Relaxed structures: Fm-3m Co2MnSi(110) on Im-3m W(110)

2 cells of Co2MnSi(110) on 6 of W(110), with [001] along [1-1-1]; the film is strained by −1.8% and −1.8% in the plane and +2.0% along its normal. The learned potential PET-MAD placed the film on the substrate, for up to three pairs of terminations. DFT then relaxed up to 6 Å on each side of the interface, with the rest of the substrate held and the rest of the film rigid, and the same atoms of each slab alone.

The interface (24 Co, 12 Mn, 12 Si and 36 W atoms), relaxed in r2SCAN+rVV10:
84
Lattice="-5.4713 0 0 0 -7.7376 0 0 0 38.4" pbc="T T F"
W -4.559 -6.445 7.552
W -1.823 -6.445 7.552
W -5.47 -3.866 7.552
W -2.735 -3.866 7.552
W -3.647 -1.287 7.552
W -0.911 -1.287 7.552
W -5.47 -7.736 9.703
W -2.734 -7.736 9.703
W -3.646 -5.157 9.703
W -0.911 -5.157 9.703
W -4.558 -2.578 9.703
W -1.823 -2.578 9.703
W -4.559 -6.448 11.931
W -1.824 -6.448 11.931
W -2.736 -3.869 11.931
W 0 -3.869 11.931
W -3.647 -1.29 11.931
W -0.912 -1.29 11.931
W -3.65 -5.157 14.166
W -0.914 -5.157 14.169
W -4.559 -2.58 14.161
W -1.824 -2.578 14.161
W -5.469 -0.001 14.169
W -2.733 0 14.166
W -4.559 -6.449 16.395
W -1.824 -6.445 16.395
W -2.733 -3.867 16.399
W 0 -3.87 16.397
W -3.65 -1.29 16.399
W -0.912 -1.286 16.397
W -0.067 -7.734 18.637
W -0.844 -5.159 18.636
W -3.562 -5.101 18.603
W -4.577 -2.58 18.646
W -1.807 -2.575 18.646
W -2.821 -0.054 18.603
Mn -3.194 -6.447 20.827
Co -4.64 -4.498 20.816
Co -1.859 -4.486 20.836
Co -4.527 -0.67 20.837
Co -1.745 -0.656 20.816
Si -0.457 -6.446 20.94
Mn -3.192 -2.577 20.85
Si -0.457 -2.577 20.956
Si -3.211 -4.512 22.842
Si -3.175 -0.641 22.842
Co -4.544 -6.444 22.852
Co -1.842 -6.446 22.851
Mn -0.473 -4.508 22.857
Co -4.538 -2.577 22.873
Co -1.848 -2.576 22.873
Mn -0.442 -0.645 22.858
Si -0.457 -6.444 24.847
Co -4.569 -4.509 24.846
Co -1.824 -4.509 24.849
Co -4.562 -0.642 24.849
Co -1.817 -0.642 24.845
Mn -3.193 -6.444 24.852
Mn -3.193 -2.576 24.864
Si -0.457 -2.576 24.856
Co -4.561 -6.446 26.839
Co -1.825 -6.446 26.839
Si -3.193 -4.512 26.839
Mn -0.457 -4.512 26.839
Co -4.561 -2.577 26.839
Co -1.825 -2.577 26.839
Si -3.193 -0.643 26.839
Mn -0.457 -0.643 26.839
Mn -3.193 -6.446 28.849
Si -0.457 -6.446 28.849
Co -4.561 -4.512 28.849
Co -1.825 -4.512 28.849
Mn -3.193 -2.577 28.849
Si -0.457 -2.577 28.849
Co -4.561 -0.643 28.849
Co -1.825 -0.643 28.849
Co -4.561 -6.446 30.859
Co -1.825 -6.446 30.859
Si -3.193 -4.512 30.859
Mn -0.457 -4.512 30.859
Co -4.561 -2.577 30.859
Co -1.825 -2.577 30.859
Si -3.193 -0.643 30.859
Mn -0.457 -0.643 30.859

The strained slab of Fm-3m Co2MnSi(110) alone (24 Co, 12 Mn and 12 Si atoms), relaxed in r2SCAN+rVV10:
48
Lattice="-5.4713 0 0 0 -7.7376 0 0 0 24" pbc="T T F"
Mn -3.197 -6.451 6.948
Mn -3.197 -2.582 6.948
Si -0.461 -6.451 7.12
Co -4.638 -4.517 7.052
Co -1.756 -4.517 7.052
Si -0.461 -2.582 7.12
Co -4.638 -0.648 7.052
Co -1.756 -0.648 7.052
Co -4.542 -6.451 9.034
Co -1.852 -6.451 9.034
Si -3.197 -4.517 8.988
Mn -0.461 -4.517 9.043
Co -4.542 -2.582 9.034
Co -1.852 -2.582 9.034
Si -3.197 -0.648 8.988
Mn -0.461 -0.648 9.043
Mn -3.197 -6.451 11.022
Si -0.461 -6.451 11.009
Co -4.569 -4.517 11.018
Co -1.825 -4.517 11.018
Mn -3.197 -2.582 11.022
Si -0.461 -2.582 11.009
Co -4.569 -0.648 11.018
Co -1.825 -0.648 11.018
Co -4.565 -6.451 13.005
Co -1.829 -6.451 13.005
Si -3.197 -4.517 13.005
Mn -0.461 -4.517 13.005
Co -4.565 -2.582 13.005
Co -1.829 -2.582 13.005
Si -3.197 -0.648 13.005
Mn -0.461 -0.648 13.005
Mn -3.197 -6.451 15.015
Si -0.461 -6.451 15.015
Co -4.565 -4.517 15.015
Co -1.829 -4.517 15.015
Mn -3.197 -2.582 15.015
Si -0.461 -2.582 15.015
Co -4.565 -0.648 15.015
Co -1.829 -0.648 15.015
Co -4.565 -6.451 17.025
Co -1.829 -6.451 17.025
Si -3.197 -4.517 17.025
Mn -0.461 -4.517 17.025
Co -4.565 -2.582 17.025
Co -1.829 -2.582 17.025
Si -3.197 -0.648 17.025
Mn -0.461 -0.648 17.025
